Relaxed structures from a DFT study of one Re atom on free-standing pristine monolayer GaS

They can include metastable forms and reference structures, such as a clean host or a free molecule. Learned potentials proposed many of the starting structures, and made any amorphous part.

A slab (Ga32ReS32, net moment 3 μB), relaxed in r2SCAN+rVV10:
65
Lattice="14.3082 0 0 -7.1541 12.3913 0 0 0 19" pbc="T T F"
S 1.797 1.039 6.284
S 5.367 1.032 6.293
S 8.938 1.032 6.292
S 12.507 1.039 6.283
S -0.002 4.141 6.286
S 3.576 4.134 6.292
S 7.152 4.131 6.297
S 10.729 4.134 6.292
S -1.79 7.229 6.294
S 1.786 7.229 6.294
S 5.362 7.226 6.292
S 8.943 7.226 6.292
S -3.57 10.321 6.285
S -0.002 10.326 6.295
S 3.566 10.321 6.286
S 7.152 10.314 6.284
Ga -0.002 2.068 7.332
Ga -5.365 11.358 7.332
Ga 5.361 11.358 7.332
Ga 3.586 2.072 7.38
Ga 7.152 2.065 7.371
Ga 10.719 2.072 7.38
Ga -1.794 5.165 7.366
Ga 1.791 5.165 7.366
Ga 5.363 5.164 7.372
Ga 8.941 5.163 7.371
Ga 7.153 8.249 7.381
Ga -3.58 8.257 7.366
Ga -0.001 8.261 7.369
Ga 3.576 8.257 7.366
Ga -1.788 11.362 7.366
Ga 1.784 11.362 7.366
Ga -0.002 2.084 9.77
Ga 3.576 2.066 9.832
Ga 7.153 2.065 9.809
Ga 10.73 2.066 9.832
Ga -1.796 5.166 9.805
Ga 1.792 5.166 9.804
Ga 5.364 5.164 9.809
Ga 8.941 5.164 9.808
Ga -3.58 8.255 9.805
Ga -0.002 8.261 9.808
Ga 3.576 8.255 9.805
Ga 7.153 8.26 9.832
Ga -5.351 11.35 9.77
Ga -1.785 11.363 9.804
Ga 1.782 11.363 9.805
Ga 5.348 11.35 9.77
S 1.718 0.993 10.905
S 5.368 1.032 10.886
S 8.937 1.032 10.886
S 12.588 0.993 10.905
S -0.002 4.127 10.873
S 3.576 4.135 10.886
S 7.152 4.131 10.884
S 10.729 4.135 10.885
S -1.792 7.228 10.881
S 1.789 7.228 10.881
S 5.361 7.226 10.886
S 8.944 7.226 10.886
S -3.582 10.329 10.872
S -0.002 10.328 10.881
S 3.579 10.329 10.872
S 7.153 10.407 10.904
Re 14.307 -0.001 12.717

A slab (Ga32ReS32, net moment 1 μB), relaxed in r2SCAN+rVV10:
65
Lattice="14.3082 0 0 -7.1541 12.3913 0 0 0 19" pbc="T T F"
S 1.927 0.946 6.781
S 12.374 0.95 6.794
S -0.007 4.296 6.781
S 8.928 7.221 7.146
S 5.356 1.036 7.237
S 8.944 1.04 7.231
S 7.14 4.131 7.161
S 10.742 4.123 7.23
S -1.792 7.227 7.219
S 1.785 7.221 7.237
S 5.358 7.218 7.161
S -3.581 10.325 7.219
S 0.001 10.328 7.15
S 3.583 10.326 7.231
S 7.152 10.342 7.23
S 3.539 4.11 7.257
Ga -0.008 2.062 7.367
Ga 3.472 1.998 8.23
Ga 10.823 2.019 8.222
Ga -1.703 5.112 8.207
Ga 1.676 5.108 8.23
Ga -5.368 11.461 8.207
Ga 5.371 11.463 8.222
Ga 7.151 2.09 8.274
Ga 5.366 5.164 8.263
Ga 8.918 5.17 8.251
Ga -3.61 8.243 8.253
Ga 3.595 8.248 8.274
Ga 7.147 8.238 8.251
Ga -0.005 8.29 8.272
Ga -1.767 11.341 8.272
Ga 1.767 11.347 8.271
Ga 0.076 2.111 9.675
Ga 3.441 1.969 10.722
Ga 10.84 2.01 10.71
Ga 7.151 2.084 10.693
Ga -1.696 5.137 10.693
Ga 1.637 5.095 10.722
Ga 5.354 5.158 10.696
Ga 8.922 5.166 10.685
Ga -3.607 8.245 10.67
Ga 7.145 8.244 10.685
Ga -0.006 8.291 10.706
Ga 3.591 8.251 10.693
Ga -1.766 11.34 10.706
Ga 1.773 11.351 10.704
Ga -5.343 11.454 10.693
Ga 5.371 11.482 10.71
S 5.359 1.041 11.727
S 8.954 1.046 11.729
S 3.518 4.098 11.681
S 10.759 4.125 11.674
S -1.814 7.245 11.721
S 1.791 7.221 11.727
S -3.576 10.298 11.721
S 3.593 10.331 11.729
S 7.162 10.355 11.674
S 7.144 4.135 11.784
S 5.363 7.219 11.784
S 8.929 7.222 11.774
S 0.008 10.332 11.818
Re 0.12 2.136 11.902
S 12.44 0.987 12.098
S 1.996 0.825 12.219
S -0.078 4.416 12.22

A slab (Ga32ReS32, net moment 3 μB), relaxed in r2SCAN+rVV10:
65
Lattice="14.3082 0 0 -7.1541 12.3913 0 0 0 19" pbc="T T F"
S 5.365 1.019 5.94
S 8.941 1.018 5.944
S 12.517 1.019 5.94
S 0.001 4.119 5.943
S 3.573 4.119 5.944
S 7.154 4.114 5.937
S 10.728 4.114 5.937
S -1.788 7.216 5.937
S 1.787 7.211 5.95
S 5.362 7.216 5.937
S 8.941 7.215 5.938
S -3.569 10.308 5.925
S 0 10.312 5.945
S 3.574 10.312 5.945
S 7.143 10.308 5.925
S 1.787 1.019 5.957
Ga -0.008 2.056 7.013
Ga 3.582 2.056 7.013
Ga 7.153 2.052 7.016
Ga 10.729 2.052 7.016
Ga 1.787 5.147 7.028
Ga 8.941 5.148 7.011
Ga -1.793 5.151 7.013
Ga 5.368 5.151 7.013
Ga -3.576 8.247 7.009
Ga -0.002 8.246 7.017
Ga 3.577 8.246 7.017
Ga 7.151 8.247 7.009
Ga -5.367 11.326 6.992
Ga -1.791 11.345 7.013
Ga 1.787 11.345 7.019
Ga 5.365 11.345 7.013
Ga 8.941 5.149 9.449
Ga -3.576 8.245 9.448
Ga 7.15 8.245 9.449
Ga -5.367 11.299 9.427
Ga -0.033 2.074 9.451
Ga 3.607 2.074 9.451
Ga 7.154 2.053 9.456
Ga 10.728 2.053 9.456
Ga 1.787 5.144 9.471
Ga -1.788 5.154 9.452
Ga 5.362 5.154 9.452
Ga -0.002 8.247 9.456
Ga 3.577 8.247 9.456
Ga -1.793 11.346 9.454
Ga 1.787 11.346 9.456
Ga 5.367 11.346 9.454
S 1.787 1.014 10.488
S 5.365 1.018 10.537
S 8.941 1.021 10.53
S 12.517 1.019 10.537
S -0.007 4.12 10.549
S 3.581 4.12 10.549
S 7.153 4.12 10.524
S 10.73 4.12 10.524
S -1.792 7.216 10.526
S 1.787 7.216 10.531
S 5.366 7.216 10.526
S 8.941 7.215 10.52
S -3.58 10.309 10.527
S -0.004 10.314 10.527
S 3.578 10.314 10.527
S 7.154 10.309 10.527
Re 1.777 1.941 13.075

A slab (Ga32ReS32, net moment 3 μB), relaxed in r2SCAN+rVV10:
65
Lattice="14.3082 0 0 -7.1541 12.3913 0 0 0 19" pbc="T T F"
S 7.155 10.359 6.838
S -3.505 10.304 7.111
S 3.503 10.304 7.114
S 5.372 1.034 7.204
S 8.933 1.034 7.204
S 1.824 1.057 7.18
S 12.482 1.055 7.182
S -0.002 4.096 7.228
S 3.586 4.135 7.206
S 7.153 4.129 7.199
S 10.721 4.133 7.205
S -1.796 7.217 7.218
S 1.791 7.217 7.219
S 5.361 7.221 7.208
S 8.943 7.22 7.21
S -0.001 10.324 7.229
Ga 7.152 8.364 8.144
Ga -5.327 11.316 8.065
Ga 5.325 11.315 8.068
Ga -0.001 2.004 8.286
Ga 3.595 2.076 8.281
Ga 7.153 2.071 8.28
Ga 10.71 2.075 8.281
Ga -1.79 5.149 8.283
Ga 1.787 5.149 8.283
Ga 5.373 5.163 8.282
Ga 8.934 5.161 8.282
Ga -0.002 8.243 8.283
Ga -3.59 8.281 8.281
Ga 3.587 8.28 8.282
Ga -1.794 11.362 8.278
Ga 1.79 11.362 8.278
Re 7.154 10.454 9.5
Ga -0.001 2.004 10.717
Ga 3.594 2.075 10.717
Ga 7.152 2.071 10.717
Ga 10.711 2.074 10.717
Ga -1.789 5.149 10.718
Ga 1.786 5.15 10.718
Ga 5.374 5.163 10.716
Ga 8.933 5.162 10.717
Ga -0.003 8.243 10.716
Ga -3.592 8.281 10.718
Ga 3.586 8.28 10.719
Ga -1.793 11.362 10.719
Ga 1.79 11.361 10.719
Ga 7.15 8.365 10.858
Ga -5.327 11.316 10.934
Ga 5.325 11.316 10.931
S 5.373 1.033 11.793
S 8.932 1.034 11.792
S 1.824 1.056 11.822
S 12.482 1.055 11.821
S -0.002 4.096 11.774
S 3.585 4.133 11.791
S 7.153 4.129 11.798
S 10.72 4.133 11.792
S -1.797 7.218 11.781
S 1.79 7.217 11.783
S 5.36 7.22 11.793
S 8.943 7.22 11.79
S -0.001 10.324 11.769
S -3.505 10.304 11.886
S 3.503 10.304 11.884
S 7.155 10.358 12.162

A slab (Ga32ReS32, net moment 3 μB), relaxed in r2SCAN+rVV10:
65
Lattice="14.3082 0 0 -7.1541 12.3913 0 0 0 19" pbc="T T F"
S 7.181 10.31 6.838
S 1.804 1.105 7.116
S 5.309 7.177 7.113
S 5.369 1.041 7.204
S 8.939 1.035 7.199
S 12.511 1.04 7.207
S -0.014 4.132 7.216
S 3.573 4.133 7.227
S 7.149 4.123 7.206
S 10.727 4.122 7.205
S -1.82 7.246 7.225
S 1.78 7.239 7.216
S 8.943 7.185 7.175
S -3.541 10.346 7.178
S 0.005 10.334 7.205
S 3.567 10.329 7.208
Ga 7.097 8.247 8.065
Ga 5.455 11.307 8.142
Ga -5.385 11.413 8.067
Ga 0.008 2.046 8.28
Ga 3.576 2.063 8.278
Ga 7.156 2.063 8.28
Ga 10.724 2.06 8.282
Ga 8.94 5.143 8.281
Ga -1.802 5.171 8.28
Ga 1.771 5.173 8.281
Ga 5.367 5.165 8.278
Ga -3.632 8.291 8.283
Ga -0.014 8.269 8.281
Ga 3.598 8.262 8.28
Ga -1.773 11.371 8.281
Ga 1.79 11.367 8.282
Re 7.262 10.26 9.5
Ga 0.008 2.045 10.717
Ga 3.577 2.063 10.719
Ga 7.157 2.063 10.718
Ga 10.724 2.06 10.716
Ga 8.94 5.144 10.717
Ga -1.802 5.171 10.716
Ga 1.771 5.173 10.714
Ga 5.367 5.165 10.719
Ga -3.632 8.291 10.714
Ga -0.014 8.269 10.715
Ga 3.599 8.263 10.717
Ga -1.772 11.371 10.717
Ga 1.79 11.367 10.716
Ga 7.097 8.247 10.935
Ga 5.455 11.307 10.859
Ga -5.384 11.413 10.931
S 5.369 1.041 11.793
S 8.939 1.035 11.799
S 12.511 1.04 11.792
S -0.014 4.132 11.78
S 3.573 4.133 11.77
S 7.149 4.124 11.793
S 10.728 4.122 11.792
S -1.82 7.247 11.77
S 1.78 7.239 11.779
S 8.944 7.185 11.824
S -3.54 10.347 11.819
S 0.005 10.334 11.793
S 3.566 10.328 11.791
S 1.805 1.106 11.882
S 5.309 7.177 11.885
S 7.181 10.311 12.162

A slab (Ga32ReS32, net moment 3 μB), relaxed in r2SCAN+rVV10:
65
Lattice="14.3082 0 0 -7.1541 12.3913 0 0 0 19" pbc="T T F"
S 1.937 0.946 6.719
S 12.376 0.962 6.754
S -0.012 4.29 6.753
S 7.135 4.143 7.101
S 5.357 7.232 7.12
S 8.922 7.238 7.102
S 0 10.325 7.102
S 5.361 1.035 7.187
S 8.939 1.04 7.166
S 3.543 4.112 7.206
S 10.727 4.132 7.166
S -1.797 7.227 7.167
S 1.786 7.219 7.189
S -3.583 10.329 7.187
S 3.583 10.333 7.189
S 7.152 10.363 7.206
Ga 0.002 2.064 7.328
Ga 3.475 1.998 8.174
Ga 10.806 2.031 8.16
Ga 7.154 2.1 8.213
Ga -1.722 5.114 8.16
Ga 1.683 5.106 8.186
Ga 5.366 5.174 8.213
Ga 8.909 5.182 8.195
Ga -3.608 8.243 8.213
Ga -0.008 8.286 8.221
Ga 3.589 8.253 8.231
Ga 7.144 8.254 8.213
Ga -1.762 11.343 8.229
Ga 1.762 11.352 8.221
Ga -5.359 11.48 8.174
Ga 5.362 11.478 8.187
Ga 0.166 1.968 9.632
Ga 10.8 2.025 10.643
Ga 7.157 2.096 10.63
Ga -1.719 5.123 10.644
Ga 5.352 5.171 10.646
Ga 8.906 5.184 10.631
Ga -3.603 8.243 10.63
Ga 7.14 8.268 10.647
Ga 3.446 1.979 10.67
Ga 1.648 5.092 10.674
Ga -0.008 8.284 10.655
Ga 3.583 8.257 10.651
Ga -1.767 11.345 10.662
Ga 1.764 11.353 10.655
Ga -5.358 11.516 10.67
Ga 5.356 11.515 10.674
S 3.526 4.102 11.633
S 10.73 4.131 11.624
S 7.153 10.384 11.635
S 8.939 1.048 11.68
S 5.382 1.051 11.666
S 7.138 4.144 11.731
S -1.804 7.223 11.68
S 1.782 7.211 11.683
S 5.36 7.231 11.739
S 8.922 7.234 11.731
S -3.586 10.302 11.666
S 3.588 10.339 11.683
S 0.004 10.323 11.769
Re 0.18 1.959 11.86
S 12.373 1.032 12.057
S -0.073 4.255 12.057
S 2.139 0.831 12.281

A slab (Ga32ReS32, net moment 3 μB), relaxed in r2SCAN+rVV10:
65
Lattice="14.3082 0 0 -7.1541 12.3913 0 0 0 19" pbc="T T F"
S -3.515 10.297 6.185
S 3.512 10.297 6.186
S 7.153 10.366 6.24
S 1.794 1.067 6.259
S 5.373 1.065 6.325
S 8.932 1.065 6.325
S 12.511 1.067 6.26
S -0.001 4.125 6.329
S -1.789 7.212 6.3
S 1.786 7.212 6.3
S -0.001 10.315 6.265
S 3.599 4.157 6.37
S 7.153 4.179 6.353
S 10.706 4.157 6.37
S 5.404 7.285 6.428
S 8.901 7.285 6.427
Ga -5.3 11.352 7.228
Ga 5.298 11.352 7.229
Ga -1.783 11.354 7.327
Ga 1.781 11.354 7.328
Ga -0.001 2.051 7.376
Ga 3.559 2.067 7.379
Ga 7.152 2.113 7.409
Ga 10.746 2.067 7.378
Ga -1.785 5.17 7.406
Ga 1.781 5.17 7.406
Ga -3.551 8.285 7.385
Ga -0.002 8.253 7.364
Ga 3.547 8.285 7.385
Ga 5.38 5.207 7.461
Ga 8.925 5.207 7.46
Ga 7.152 8.404 7.554
Ga -5.208 11.154 9.646
Ga 5.204 11.155 9.647
Ga 3.565 2.004 9.828
Ga 10.739 2.005 9.828
Ga -0.002 2.079 9.82
Ga 7.152 2.129 9.848
Ga -1.787 5.155 9.84
Ga 1.784 5.155 9.84
Ga -0.002 8.241 9.809
Ga -3.543 8.265 9.83
Ga 3.539 8.264 9.83
Ga -1.746 11.352 9.764
Ga 1.744 11.352 9.764
Ga 5.386 5.245 9.896
Ga 8.918 5.245 9.895
Ga 7.152 8.838 10.027
S 5.372 1.019 10.881
S 8.933 1.019 10.881
S -0.002 4.128 10.913
S 3.563 4.091 10.9
S 10.742 4.092 10.901
S -1.777 7.215 10.91
S 1.774 7.215 10.911
S 5.386 7.363 10.889
S 8.919 7.364 10.888
S -3.467 10.335 10.891
S -0.001 10.317 10.866
S 3.465 10.334 10.892
S 1.63 0.888 10.964
S 12.674 0.887 10.963
S 7.153 4.172 10.972
Re 7.154 11.302 11.127
S 7.154 10.061 12.815
